Relaxed structures: amorphous SiO2/HfO2 with an oxide layer of 75% Ba and 25% Te

Each slab has the added oxide between SiO2 below and HfO2 above. Learned potentials melted, quenched and relaxed it. DFT then relaxed only its middle, for up to 12 steps.

A slab (Ba6Hf24O106Si24Te2), relaxed in r2SCAN:
162
Lattice="10.5 0 0 0 10.5 0 0 0 31" pbc="T T F"
O 4.485 0.013 5.366
O 4.401 7.62 5.428
O 4.502 2.638 5.912
O 2.312 8.982 6.006
Si 3.951 9.093 5.964
O 3.802 5.15 6.108
Si 5.057 1.201 6.363
O 6.688 1.162 6.528
O 2.048 3.235 6.74
Si 4.222 6.594 6.709
Si 3.596 3.694 6.756
O 0.42 6.954 7.143
Si 1.615 8.083 7.215
O 8.996 0.065 7.415
O 10.227 4.294 7.365
O 4.698 9.013 7.428
O 5.656 6.439 7.451
O 8.428 6.353 7.641
O 2.917 7.122 7.624
Si 7.608 0.792 7.844
Si 0.862 3.185 7.84
O 4.47 0.941 7.88
Si 9.959 5.845 7.882
O 0.477 1.61 8.023
O 0.916 9.347 8.016
Si 10.395 0.1 8.277
O 4.059 3.789 8.304
Si 6.963 6.134 8.343
O 6.933 4.547 8.634
Si 5.059 10.08 8.576
O 8.03 2.126 8.715
O 6.671 10.283 8.743
O 1.39 3.783 9.267
Si 7.2 3.224 9.533
O 10.211 5.74 9.508
O 6.746 7.032 9.671
O 10.052 0.098 9.85
O 5.803 2.455 9.775
Si 4.394 3.242 9.768
O 4.14 9.545 9.769
O 3.332 2.153 10.329
Si 0.896 4.951 10.31
O 8.354 8.785 10.62
O 4.647 4.451 10.838
O 1.897 6.146 10.782
O 7.926 3.369 10.994
Si 7.133 7.802 11.062
Si 9.148 10.085 11.066
Si 4.278 9.176 11.32
O 7.976 0.677 11.47
O 5.853 8.829 11.536
O 0.573 4.236 11.743
Si 3.337 1.671 11.875
O 3.397 7.936 11.869
O 3.903 0.139 12.004
Si 8.256 2.167 12.092
Si 2.535 6.574 12.22
O 9.838 2.137 12.338
O 7.549 6.909 12.258
O 10.197 9.845 12.283
O 1.862 1.898 12.453
Si 4.603 4.312 12.491
O 4.339 2.663 12.69
Si 0.662 2.926 12.731
O 3.319 5.289 12.808
O 7.53 2.359 13.484
O 5.71 4.704 13.529
O 1.55 6.965 13.46
Ba 6.179 0.161 13.627
Ba 8.28 5.059 13.578
Te 10.359 9.599 14.181
O 0.52 3.418 14.278
O 3.704 9.685 14.429
O 6.071 8.262 14.616
O 8.589 10.036 14.626
O 0.597 0.648 14.815
Te 4.268 8.015 14.947
Si 1.07 6.561 15.012
O 9.981 6.493 15.056
O 2.912 2.796 15.347
O 1.867 5.217 15.523
Si 1.576 3.604 15.604
Ba 9.075 2.032 16.006
Ba 5.018 4.023 16.016
O 7.8 4.284 16.101
O 1.582 7.638 16.136
Ba 8.073 7.928 16.183
Ba 2.651 0.478 16.613
O 4.406 8.619 16.729
O 0.831 3.184 16.998
O 6.194 6.216 17.323
O 10.1 9.011 17.503
Hf 7.764 4.906 17.94
Hf 0.74 7.328 18.023
O 4.017 2.106 18.055
O 9.295 6.419 18.187
O 8.562 0.777 18.332
Hf 5.176 7.68 18.31
O 6.554 3.223 18.517
O 9.16 3.515 18.651
O 1.613 5.38 18.886
O 2.694 7.649 18.873
O 6.963 8.337 19.004
O 1.551 10.38 18.95
Hf 10.035 10.114 19.205
Hf 0.585 3.72 19.318
O 4.643 9.393 19.377
Hf 8.015 2.135 19.67
Hf 4.926 2.429 19.66
O 4.769 6.393 19.729
O 0.135 8.132 19.806
O 7.449 5.615 19.918
Hf 8.586 7.345 20.029
Hf 2.718 9.266 20.198
O 6.435 0.886 20.352
Hf 2.93 6.08 20.381
O 9.803 1.584 20.509
O 4.032 4.135 20.523
O 8.666 9.382 20.64
O 10.332 4.83 20.718
Hf 6.216 9.395 20.785
O 1.644 2.877 20.885
O 6.515 3.213 21.115
Hf 5.869 5.244 21.136
O 2.156 7.561 21.432
O 4.165 1.686 21.456
O 6.86 7.544 21.545
O 1.51 10.388 21.528
O 4.191 9.498 21.744
O 9.449 6.946 21.86
Hf 0.483 1.649 22.192
O 4.241 6.12 22.248
Hf 3.163 3.342 22.368
Hf 5.863 1.664 22.643
Hf 0.021 8.646 22.63
Hf 0.063 5.222 22.666
O 6.666 10.097 22.786
O 2.121 4.967 22.931
O 6.769 5.229 22.864
O 10.214 3.301 23.212
Hf 7.887 6.919 23.247
Hf 3.024 10.376 23.166
O 10.173 0.133 23.309
O 2.272 1.804 23.338
O 4.906 3.428 23.44
O 7.694 2.008 23.504
O 1.739 8.931 23.47
O 0.652 6.842 23.718
Hf 2.744 7 23.721
O 8.829 8.599 23.865
O 4.741 0.619 23.99
O 8.95 5.341 23.954
Hf 8.462 0.257 24.424
O 3.861 8.733 24.422
Hf 5.78 9.184 24.403
Hf 5.548 5.141 24.463
Hf 8.586 3.384 24.639
O 6.346 7.212 24.574
O 3.794 5.873 24.965
O 6.932 4.143 25.437
O 9.185 1.728 25.543
O 7.02 10.065 25.594

A slab (Ba6Hf24O106Si24Te2), relaxed in r2SCAN:
162
Lattice="10.5 0 0 0 10.5 0 0 0 30" pbc="T T F"
O 0.985 2.749 5.274
O 1.237 5.369 5.4
O 4.037 5.784 5.472
O 2.121 0.061 5.648
O 10.129 0.573 5.649
O 2.299 7.861 5.625
O 9.185 4.072 5.856
Si 2.515 6.272 5.949
Si 1.067 1.28 5.983
O 7.373 2.01 6.036
Si 0.334 4.105 5.971
O 6.572 4.59 5.959
O 6.233 7.219 6.019
O 8.583 8.67 5.953
Si 5.492 5.781 6.285
Si 7.741 3.559 6.487
Si 1.964 9.177 6.523
O 6.373 9.893 6.493
Si 9.562 9.841 6.561
Si 7.108 8.425 6.652
Si 7.122 0.737 7.051
O 0.416 9.106 7.073
O 8.574 0.166 7.578
O 1.441 1.63 7.552
O 0.587 4.054 7.572
O 2.531 6.176 7.566
O 5.068 5.57 7.846
O 2.905 9.26 7.849
O 7.752 3.458 8.143
O 3.155 3.699 8.116
O 7.347 8.009 8.211
O 6.284 1.317 8.307
Si 1.657 3.068 8.288
Si 3.575 5.255 8.4
Si 7.065 2.437 9.255
O 9.855 8.219 9.43
Si 3.002 9.711 9.377
Si 8.27 7.981 9.492
O 3.54 0.679 9.852
O 1.186 2.873 9.851
O 3.549 5.522 9.991
O 4.137 8.696 10.038
O 1.495 9.682 9.96
O 8.088 1.469 10.074
O 7.963 6.534 10.142
O 6.362 3.325 10.443
O 1.613 7.193 10.374
O 7.586 9.103 10.427
Si 0.572 8.463 10.525
Si 2.736 6.342 11.118
Si 0.864 2.28 11.333
Si 3.609 0.878 11.487
O 10.156 1.21 11.511
Si 8.541 1.228 11.597
O 9.92 5.767 11.62
Si 8.377 6.214 11.652
Si 4.331 8.661 11.654
O 2.225 1.663 11.951
O 0.074 8.665 11.996
Si 7.399 8.995 12.005
O 4.858 1.55 12.124
Si 6.693 3.56 12.059
O 3.777 7.187 12.083
O 7.435 5.048 12.188
O 2.038 5.337 12.17
O 3.411 9.869 12.204
O 5.811 8.79 12.319
O 7.912 2.484 12.44
O 0.395 3.434 12.383
O 8.021 10.425 12.491
Si 0.498 5.032 12.568
O 8.049 7.575 12.579
O 5.702 3.734 13.286
O 0.183 5.541 14.052
Ba 3.591 2.722 14.174
Ba 5.822 6.202 14.4
Ba 0.105 8.609 14.469
Ba 7.887 2.139 15.185
O 3.737 4.92 15.34
O 7.908 4.794 15.62
Hf 9.848 4.932 15.748
O 9.11 10.231 15.67
O 10.165 3.035 15.896
O 6.789 8.205 16.091
O 1.612 9.883 16.383
O 9.614 6.837 16.624
O 3.604 2.645 17.049
Hf 7.9 9.505 16.953
Hf 3.136 4.671 17.139
O 1.117 5.345 17.056
O 3.26 7.569 17.081
Te 3.123 9.421 17.322
O 7.183 0.832 17.44
Ba 0.381 1.633 17.931
Ba 7.13 6.287 17.886
O 4.519 5.598 18.187
Te 0.334 6.759 18.191
O 8.823 8.713 18.583
Hf 3.828 2.139 19.035
O 8.743 2.863 18.96
O 2.321 3.603 18.958
O 5.431 8.253 19.012
O 2.311 8.811 18.984
O 5.654 3.229 19.07
O 9.651 5.572 19.064
Hf 7.055 1.699 19.257
Hf 3.735 7.134 19.326
O 2.467 0.778 19.443
O 1.875 6.143 19.505
O 5.193 0.647 19.56
O 0.019 0.159 20.219
O 7.26 5.353 20.329
O 7.557 0.114 20.358
Hf 8.938 4.153 20.435
Hf 9.078 9.23 20.481
Hf 5.737 9.417 20.566
Hf 5.628 4.391 20.744
Hf 2.19 4.511 20.699
O 4.022 5.632 20.736
Hf 1.758 9.854 20.697
O 3.789 3.034 20.997
O 0.347 3.657 21.012
O 0.371 8.277 21.012
O 3.817 8.544 21.029
O 7.278 2.907 21.064
O 7.332 8.213 21.052
O 2.073 1.191 22.626
O 5.582 1.194 22.623
O 9.083 1.194 22.619
O 2.071 6.443 22.627
O 5.58 6.448 22.623
O 9.077 6.447 22.63
O 2.075 3.715 22.825
O 5.578 3.719 22.816
O 9.076 3.721 22.817
O 2.085 8.968 22.822
O 5.585 8.971 22.814
O 9.088 8.969 22.822
Hf 0.324 2.601 23.108
Hf 3.828 2.603 23.111
Hf 7.33 2.603 23.105
Hf 0.334 7.851 23.116
Hf 3.834 7.854 23.109
Hf 7.334 7.854 23.11
Hf 2.076 5.186 24.211
Hf 5.579 5.188 24.205
Hf 9.077 5.187 24.21
Hf 2.086 10.437 24.211
Hf 5.587 10.436 24.206
Hf 9.087 10.439 24.206
O 0.329 1.226 24.58
O 3.831 1.228 24.579
O 7.338 1.228 24.574
O 0.322 4.035 24.637
O 3.83 4.038 24.636
O 7.326 4.037 24.633
O 0.328 6.476 24.587
O 3.827 6.478 24.577
O 7.325 6.48 24.583
O 0.339 9.284 24.643
O 3.841 9.286 24.637
O 7.334 9.287 24.635

A slab (Ba6Hf24O106Si24Te2), relaxed in r2SCAN:
162
Lattice="10.5 0 0 0 10.5 0 0 0 30" pbc="T T F"
O 5.09 1.649 5.344
O 3.092 10.142 5.327
O 2.459 2.173 5.36
O 7.808 2.2 5.609
O 2.63 7.328 5.634
Si 3.602 1.123 5.83
O 10.441 2.784 5.924
O 6.095 4.151 5.871
O 2.141 4.635 6.018
O 9.418 0.23 6.088
Si 6.279 2.517 6.061
O 0.182 6.115 6.08
Si 3.26 8.761 6.177
Si 1.507 3.139 6.257
Si 9.194 1.832 6.386
Si 1.749 6.162 6.41
O 4.846 8.746 6.401
O 8.343 5.433 6.517
O 9.32 8.074 6.644
O 6.265 6.781 6.817
Si 6.777 5.261 6.861
O 7.219 9.412 6.939
Si 9.443 6.507 7.016
Si 8.832 9.543 7.04
Si 6.088 8.315 7.307
O 3.617 1.126 7.461
O 6.202 2.205 7.66
O 2.619 8.9 7.655
O 1.699 2.822 7.852
O 8.988 1.961 8.011
O 1.749 6.509 8.017
O 6.53 4.688 8.361
Si 3.077 2.262 8.488
O 9.324 9.931 8.539
O 4.138 3.494 8.588
O 9.465 6.393 8.647
Si 5.746 3.326 8.738
Si 2.61 7.685 8.729
O 5.972 8.357 8.94
O 3.969 6.852 9.043
Si 9.401 0.905 9.19
O 0.402 1.124 9.729
O 2.867 1.851 10.022
Si 8.555 6.171 10.027
Si 5.433 7.265 9.966
O 1.648 7.942 10.02
O 6.969 6.61 10.149
O 6.241 2.975 10.222
O 8.402 0.979 10.434
O 8.419 4.62 10.564
Si 1.614 1.181 10.776
O 9.609 6.91 11.036
Si 0.765 7.173 11.194
Si 7.119 3.858 11.305
O 2.112 10.255 11.285
O 4.857 7.599 11.424
O 1.42 5.8 11.654
Si 8.165 1.191 12.013
O 1.164 2.057 12.084
O 6.166 4.738 12.171
O 7.972 2.798 12.257
Ba 3.672 4.624 12.386
O 0.687 8.322 12.37
O 6.89 0.39 12.481
Si 1.856 9.404 12.628
O 9.474 0.782 12.899
Ba 9.92 4.741 13.111
Si 4.594 7.903 13.066
O 3.123 8.625 13.168
O 4.389 1.011 13.368
Si 0.447 1.322 13.396
Si 5.724 0.206 13.646
O 5.608 9.031 13.618
O 1.3 10.458 13.768
O 4.534 6.534 13.856
O 0.325 2.346 14.575
O 0.752 5.884 14.872
O 6.333 0.605 15.108
O 9.052 4.399 15.734
Ba 8.496 1.855 15.835
Ba 3.634 1.42 15.873
Ba 1.252 8.461 16.077
Ba 4.924 5.642 16.445
Te 0.188 5.032 16.453
Te 6.627 9.045 16.72
O 8.253 9.983 16.909
O 2.817 6.827 17
O 3.585 3.62 17.102
O 9.981 6.689 17.145
O 3.045 9.955 17.147
O 7.148 7.281 17.168
O 6.336 9.475 18.546
Hf 8.559 6.538 18.616
O 4.237 1.442 18.732
O 9.495 1.621 18.658
O 9.62 4.688 18.663
O 1.748 1.604 18.789
O 7.005 1.699 18.809
O 7.118 4.937 18.804
O 1.363 8.568 18.823
Hf 3.04 3.238 18.941
O 1.772 4.963 18.905
Hf 2.703 6.849 18.927
O 8.946 8.52 19.061
Hf 2.999 10.274 19.092
Hf 8.287 10.46 19.107
O 4.38 5.717 19.16
Hf 8.326 3.243 19.331
O 3.981 8.354 19.428
Hf 0.447 1.543 20.337
Hf 5.554 1.597 20.286
Hf 5.779 5.055 20.339
O 4.526 3.377 20.351
Hf 0.416 4.949 20.382
O 9.649 6.6 20.374
Hf 0.136 8.499 20.38
Hf 5.633 8.77 20.415
O 9.711 10.381 20.541
O 9.705 3.231 20.748
O 6.643 6.928 20.7
O 4.471 10.42 20.686
O 1.744 3.266 20.828
O 1.645 6.806 20.825
O 1.697 10.334 20.8
O 7.028 10.349 20.79
O 6.989 3.319 20.868
O 0.541 1.587 22.479
O 5.791 1.581 22.491
O 0.537 5.082 22.48
O 5.787 5.076 22.493
O 0.539 8.584 22.481
O 5.788 8.572 22.492
O 3.071 1.581 22.675
O 8.319 1.579 22.684
O 3.067 5.085 22.677
O 8.313 5.076 22.693
O 3.068 8.584 22.677
O 8.317 8.579 22.688
Hf 1.953 3.333 22.958
Hf 7.202 3.327 22.979
Hf 1.952 6.833 22.961
Hf 7.202 6.828 22.979
Hf 1.953 10.333 22.961
Hf 7.205 10.329 22.975
Hf 4.537 1.58 24.072
Hf 9.794 1.58 24.07
Hf 4.535 5.081 24.073
Hf 9.794 5.078 24.071
Hf 4.535 8.58 24.073
Hf 9.792 8.58 24.071
O 0.589 3.333 24.437
O 0.588 6.831 24.438
O 0.588 10.335 24.436
O 5.832 10.329 24.442
O 3.39 3.332 24.488
O 5.832 3.327 24.452
O 8.647 3.326 24.505
O 3.39 6.834 24.492
O 5.833 6.825 24.452
O 8.648 6.831 24.501
O 3.389 10.332 24.495
O 8.646 10.331 24.501

A slab (Ba6Hf24O106Si24Te2), relaxed in r2SCAN:
162
Lattice="10.5 0 0 0 10.5 0 0 0 30" pbc="T T F"
O 4.387 8.602 5.405
O 2.157 7.042 5.545
O 7.006 9.18 5.571
O 1.742 9.541 5.623
O 4.971 0.527 5.816
O 9.665 8.575 5.833
Si 2.89 8.423 5.981
Si 5.517 9.542 6.122
O 10.315 5.756 6.225
O 5.868 2.868 6.26
O 2.182 4.626 6.285
O 7.888 6.806 6.329
O 10.125 0.453 6.353
O 8.047 4.34 6.43
Si 8.16 8.385 6.404
Si 0.329 9.527 6.443
Si 1.388 6 6.523
O 3.144 2.26 6.568
Si 4.702 1.822 6.727
O 0.4 2.81 6.744
Si 8.85 5.644 6.894
Si 1.938 3.24 7.048
Si 7.188 3.207 7.152
Si 9.874 1.693 7.325
O 8.286 2.009 7.307
O 3.113 8.473 7.598
O 5.635 9.435 7.735
O 8.072 8.752 7.998
O 0.643 9.047 7.981
O 1.496 6.551 8.054
O 4.987 1.571 8.319
O 8.966 5.626 8.517
Si 1.843 8.073 8.522
O 1.97 3.516 8.633
O 6.578 3.609 8.621
O 10.328 1.296 8.81
Si 6.776 9.222 8.862
O 7.474 0.253 9.27
Si 5.459 2.711 9.369
O 4.266 3.835 9.499
Si 9.007 0.657 9.843
Si 2.788 3.323 10.006
Ba 5.025 6.237 10.032
Si 9.018 5.72 10.123
O 2.151 8.166 10.061
O 6.911 8.342 10.207
O 9.489 9.725 10.396
O 9.358 7.24 10.47
O 3.096 1.917 10.713
O 10.151 4.732 10.711
O 5.729 2.038 10.772
O 7.596 5.366 10.809
Si 8.552 8.528 10.985
O 8.826 1.693 11.081
O 2.198 4.382 11.052
O 4.524 10.193 11.285
Si 4.441 1.234 11.472
Si 0.877 5.053 11.719
Si 2.242 7.751 11.665
O 1.105 6.605 11.892
O 3.693 7.138 11.883
O 5.5 4.686 12
Si 7.042 4.863 12.311
O 8.193 8.682 12.488
O 1.75 8.92 12.632
Si 8.505 2.022 12.668
O 7.939 3.571 12.737
Ba 5.524 8.571 12.933
O 4.505 1.747 13.029
O 0.607 4.486 13.201
O 7.295 6.05 13.385
O 9.985 2.114 13.453
O 7.637 1.052 13.585
O 2.159 2.411 13.595
Te 3.858 3.591 13.637
Si 0.741 3.045 13.986
Te 2.041 10.22 14.133
O 3.703 9.58 14.57
Ba 8.933 9.525 14.724
O 5.338 3.438 14.858
Si 7.394 6.609 14.986
O 6.935 8.137 15.066
O 2.989 4.193 15.383
O 1.007 9.104 15.366
O 8.886 6.256 15.471
Ba 5.426 0.802 15.64
O 0.58 3.311 15.579
Ba 8.323 3.745 15.586
O 6.348 5.613 15.741
O 2.001 0.882 15.956
Ba 0.966 6.272 16.137
Hf 4.722 4.802 16.481
O 3.865 6.618 16.678
Hf 2.106 2.687 16.999
Hf 0.818 10.119 17.243
O 9.566 0.694 17.325
O 7.001 2.344 17.294
O 4.143 2.672 17.295
O 10.108 8.485 17.645
O 5.336 9.691 17.713
O 2.217 4.484 17.877
O 9.457 3.642 17.971
Hf 4.214 7.981 18.085
O 2.49 9.162 18.07
O 5.813 4.613 18.209
O 1.619 1.214 18.461
Hf 8.482 1.936 18.474
O 6.05 7.619 18.922
Hf 5.384 2.559 18.977
O 0.506 6.298 19.384
O 6.912 1.108 19.468
O 3.941 6.385 19.486
Hf 9.662 8.001 19.478
O 4.286 1.022 19.595
O 8.239 6.295 19.567
Hf 6.108 9.767 19.585
Hf 9.513 4.728 19.654
Hf 2.28 5.221 19.709
Hf 6.062 5.839 19.739
Hf 2.649 10.401 19.73
O 7.85 3.541 20.083
O 4.193 9.015 20.132
O 7.956 9.008 20.094
O 0.764 9.1 20.142
O 0.817 3.819 20.205
O 4.33 3.809 20.164
O 2.545 5.006 21.791
O 6.046 5.003 21.79
O 9.544 5.005 21.79
O 2.551 10.252 21.786
O 6.046 10.255 21.789
O 9.552 10.257 21.786
O 2.548 2.478 21.977
O 6.043 2.477 21.981
O 9.545 2.48 21.984
O 2.545 7.727 21.987
O 6.05 7.725 21.978
O 9.542 7.729 21.985
Hf 0.796 3.595 22.27
Hf 4.294 3.597 22.272
Hf 7.794 3.595 22.272
Hf 0.795 8.843 22.269
Hf 4.298 8.843 22.271
Hf 7.795 8.845 22.269
Hf 2.548 1.007 23.368
Hf 6.044 1.01 23.372
Hf 9.547 1.008 23.37
Hf 2.542 6.257 23.377
Hf 6.046 6.259 23.374
Hf 9.541 6.257 23.375
O 0.793 4.962 23.746
O 4.292 4.965 23.747
O 7.793 4.965 23.745
O 0.8 10.212 23.741
O 4.299 10.214 23.743
O 7.799 10.218 23.738
O 0.799 2.153 23.793
O 4.293 2.158 23.8
O 7.793 2.158 23.799
O 0.789 7.404 23.799
O 4.298 7.406 23.798
O 7.791 7.409 23.805

A slab (Ba6Hf24O106Si24Te2), relaxed in r2SCAN:
162
Lattice="10.5 0 0 0 10.5 0 0 0 30" pbc="T T F"
O 2.104 0.169 5.446
O 1.002 2.716 5.383
O 2.278 7.878 5.405
O 9.487 4.816 5.501
O 1.642 5.239 5.512
O 3.65 2.209 5.649
O 10.461 9.365 5.708
Si 0.465 4.179 5.926
Si 2.14 1.703 5.998
Si 1.547 9.244 5.987
O 6.905 5.936 6.149
O 4.192 6.049 6.091
Si 2.596 6.413 6.11
O 9.032 7.354 6.091
O 7.857 9.764 6.054
O 5.622 3.816 6.248
O 6.033 1.217 6.42
Si 8.516 5.862 6.362
Si 9.152 8.893 6.52
Si 4.952 2.414 6.596
Si 5.515 5.344 6.763
Si 6.982 0.121 7.123
O 0.287 3.91 7.516
O 2.01 1.713 7.634
O 1.738 9.137 7.591
O 2.138 6.531 7.665
O 8.753 5.523 7.926
O 6.092 9.52 7.952
O 8.085 0.843 8.106
O 4.447 2.524 8.147
O 9.304 9.105 8.155
O 5.449 5.414 8.399
O 3.814 0.083 8.514
Si 2.284 7.912 8.488
Si 9.769 4.477 8.616
Si 3.244 1.565 8.677
O 3.886 8.082 8.736
Si 4.805 9.402 8.924
Si 8.876 10.37 9.145
O 8.888 3.262 9.2
O 0.182 5.047 9.799
O 1.479 7.795 9.901
Si 5.501 5.106 9.996
O 10.034 0.492 10.096
O 2.853 1.982 10.175
O 7.724 9.955 10.217
O 6.953 4.46 10.434
O 5.361 9.636 10.427
Si 8.11 3.321 10.617
O 4.38 4.064 10.557
O 5.312 6.442 10.822
Si 6.541 0.485 10.938
O 5.223 1.504 10.915
O 7.6 1.852 10.979
Si 4.033 2.593 11.162
Ba 7.517 7.451 11.317
Si 0.062 4.911 11.416
Si 0.888 7.736 11.446
O 10.26 8.914 11.568
Si 10.329 0.037 11.67
O 9.196 3.992 11.688
O 10.286 6.51 11.761
O 1.199 0.587 12.198
O 1.325 4.471 12.237
Ba 3.573 10.126 12.436
O 2.092 7.8 12.489
O 6.637 10.393 12.47
O 3.62 2.638 12.688
O 9.196 0.408 12.864
Ba 3.803 5.717 12.867
Si 7.864 10.252 13.513
O 6.248 6.829 13.66
Ba 1.268 2.507 13.831
O 8.143 8.647 13.777
O 4.811 9.654 14.538
Si 7.205 7.564 14.666
O 7.276 0.304 14.935
O 10.182 4.481 15.138
Te 10.178 6.298 15.106
O 8.314 6.532 15.35
O 2.536 0.536 15.607
O 3.284 6.056 15.568
Si 5.984 9.953 15.558
O 6.592 8.44 15.913
Ba 3.067 8.583 16.068
O 2.165 3.224 16.43
O 5.337 0.139 16.887
Hf 3.343 1.636 16.926
O 4.726 3.304 16.919
O 0.115 6.587 16.931
Hf 3.284 4.78 16.957
Ba 10.357 3.435 17.616
O 9.626 1.245 18.533
O 1.965 1.279 18.495
O 1.87 5.338 18.506
O 7.202 4.753 18.585
O 4.425 5.172 18.642
O 4.507 8.639 18.606
O 1.838 8.694 18.649
O 9.834 8.735 18.738
O 4.436 1.589 18.758
O 6.951 1.67 18.762
Hf 5.697 3.377 18.849
O 7.002 8.731 18.814
Hf 0.582 7.051 18.877
Te 5.739 7.101 18.993
Hf 5.735 10.475 19.016
Hf 0.424 10.403 19.132
O 9.474 6.607 19.998
O 9.435 3.443 20.062
Hf 8.411 1.649 20.183
Hf 8.426 8.67 20.239
Hf 3.047 1.701 20.278
Hf 8.231 4.96 20.263
Hf 3.028 5.059 20.253
Hf 3.14 8.691 20.259
O 4.292 3.419 20.385
O 4.343 6.946 20.419
O 4.277 10.365 20.483
O 6.963 6.91 20.628
O 1.823 3.386 20.688
O 6.924 3.354 20.749
O 1.747 6.916 20.651
O 1.742 10.402 20.728
O 7.028 10.387 20.679
O 9.552 10.386 20.651
O 2.882 1.637 22.369
O 8.129 1.633 22.357
O 2.885 5.135 22.375
O 8.132 5.14 22.359
O 2.882 8.63 22.369
O 8.131 8.632 22.363
O 0.358 1.636 22.558
O 5.603 1.626 22.557
O 0.359 5.132 22.563
O 5.608 5.129 22.566
O 0.357 8.634 22.557
O 5.606 8.626 22.563
Hf 6.719 3.378 22.841
Hf 1.474 10.383 22.848
Hf 6.72 10.378 22.846
Hf 1.476 3.384 22.857
Hf 1.477 6.883 22.854
Hf 6.725 6.879 22.851
Hf 9.385 1.632 23.942
Hf 9.386 5.132 23.946
Hf 9.389 8.633 23.945
Hf 4.138 1.625 23.954
Hf 4.141 5.126 23.959
Hf 4.138 8.624 23.954
O 2.846 3.377 24.332
O 8.094 3.385 24.308
O 2.846 6.885 24.331
O 8.096 6.884 24.325
O 2.847 10.382 24.32
O 8.094 10.389 24.315
O 0.034 3.381 24.378
O 5.29 3.372 24.376
O 0.036 6.885 24.372
O 5.29 6.874 24.381
O 0.035 10.383 24.371
O 5.289 10.375 24.379

A slab (Ba6Hf24O106Si24Te2), relaxed in r2SCAN:
162
Lattice="10.5 0 0 0 10.5 0 0 0 30" pbc="T T F"
O 3.56 4.599 5.335
O 1.228 3.155 5.538
O 6.222 5.467 5.589
O 5.62 2.829 5.662
O 1.014 5.761 5.688
O 0.452 0.403 5.933
O 6.392 0.08 6.046
Si 5.069 4.354 5.982
Si 2.032 4.522 5.987
O 8.871 6.285 6.003
O 6.923 8.059 6.111
O 0.21 8.219 6.193
Si 7.275 6.494 6.344
Si 0.953 1.858 6.499
Si 10.4 6.647 6.489
Si 6.131 1.59 6.613
Si 7.186 9.444 6.925
Si 10.399 9.663 6.865
O 8.786 9.761 7.036
O 2.431 1.623 7.108
O 7.603 1.926 7.173
O 10.278 2.245 7.553
O 4.848 4.446 7.588
O 2.263 4.556 7.599
O 5.017 1.381 7.767
O 8.531 4.134 7.928
O 7.056 6.276 7.936
Si 8.781 2.547 8.06
O 0.083 6.417 8.099
Si 3.51 1.493 8.301
O 0.661 9.747 8.311
O 6.623 9.384 8.46
Si 3.548 4.322 8.558
Si 7.683 5.137 8.867
O 3.064 0.186 9.11
O 3.448 2.837 9.205
O 0.261 4.064 9.429
Si 1.466 0.025 9.514
Si 10.391 5.643 9.493
O 8.796 2.084 9.602
O 3.653 5.379 9.76
O 1.049 1.569 9.921
O 6.697 4.343 9.856
O 8.819 5.83 9.853
Si 6.702 9.445 10.052
O 8.029 10.309 10.304
Si 0.694 3.012 10.569
O 0.824 6.242 10.682
O 5.416 10.157 10.724
Si 8.157 1.3 10.872
O 6.998 8.088 10.866
O 1.154 9.663 10.854
O 6.792 2.087 11.211
Si 4.199 5.307 11.298
Si 6.523 3.72 11.381
O 1.82 3.833 11.446
O 5.434 6.271 11.508
O 4.859 3.833 11.595
O 10.082 2.923 11.741
Si 1.438 5.396 11.986
O 3.245 10.421 12.134
Si 6.244 7.461 12.21
Si 4.827 10.055 12.249
O 8.916 0.884 12.288
O 2.999 5.8 12.281
Si 1.699 10.036 12.38
Ba 9.647 8.013 12.456
O 7.398 4.191 12.592
O 5.096 8.522 12.73
O 1.037 1.002 12.804
Si 10.12 1.818 12.95
O 0.428 5.627 13.173
O 7.34 7.156 13.296
O 5.322 0.561 13.359
O 1.375 8.95 13.436
Ba 3.382 2.424 13.504
Ba 7.122 2.008 14.25
O 9.816 2.322 14.403
O 5.031 3.667 14.758
Ba 8.611 5.266 14.806
O 9.146 8.585 15.044
Te 2.079 5.444 15.605
Te 7.452 8.722 15.766
Ba 3.78 9.345 15.813
O 3.148 6.868 16.145
O 3.562 1.565 16.215
O 7.181 6.935 16.34
O 0.369 5.744 16.351
O 6.449 2.05 16.542
Hf 4.744 3.136 16.589
O 2.816 4.466 17.038
Ba 10.463 0.647 17.077
O 7.912 9.945 17.161
O 2.168 9.781 17.819
O 5.31 4.86 17.935
O 8.591 4.958 17.996
O 5.076 10.206 18.059
O 8.589 2.021 18.232
O 1.738 2.076 18.24
O 5.177 7.464 18.186
Hf 6.794 1.05 18.332
O 8.699 7.515 18.291
Hf 3.567 6.201 18.389
Hf 10.276 6.231 18.391
O 1.672 7.057 18.361
O 4.982 2.224 18.499
Hf 6.969 6.206 18.452
Hf 3.335 0.86 18.558
O 10.41 9.793 19.39
O 0.121 4.632 19.467
Hf 8.724 3.421 19.621
Hf 1.684 8.738 19.615
O 3.346 4.661 19.682
Hf 5.186 8.856 19.705
O 7.029 9.968 19.733
Hf 1.621 3.278 19.786
Hf 5.212 3.68 19.846
Hf 8.726 8.835 19.803
O 6.951 4.735 19.918
O 3.385 9.926 20.038
O 6.887 2.21 20.148
O 3.506 7.394 20.122
O 6.884 7.423 20.16
O 10.389 7.362 20.208
O 3.336 2.122 20.28
O 10.377 2.275 20.285
O 1.655 3.323 21.858
O 5.158 3.327 21.855
O 8.649 3.33 21.859
O 1.671 8.572 21.851
O 5.165 8.576 21.851
O 8.657 8.577 21.858
O 1.66 0.797 22.047
O 5.164 0.8 22.046
O 8.662 0.799 22.049
O 1.663 6.045 22.05
O 5.164 6.048 22.053
O 8.663 6.051 22.061
Hf 3.412 1.914 22.335
Hf 6.912 1.919 22.338
Hf 10.411 1.913 22.34
Hf 3.415 7.163 22.337
Hf 6.912 7.167 22.343
Hf 10.416 7.161 22.34
Hf 1.661 4.577 23.443
Hf 5.16 4.577 23.443
Hf 8.659 4.578 23.448
Hf 1.666 9.825 23.436
Hf 5.165 9.829 23.435
Hf 8.663 9.83 23.441
O 3.41 3.283 23.81
O 6.904 3.285 23.816
O 10.405 3.281 23.814
O 3.419 8.534 23.809
O 6.909 8.536 23.815
O 10.42 8.531 23.807
O 3.413 0.476 23.861
O 6.915 0.479 23.863
O 10.413 0.472 23.866
O 3.409 5.727 23.869
O 6.91 5.728 23.873
O 10.415 5.723 23.873
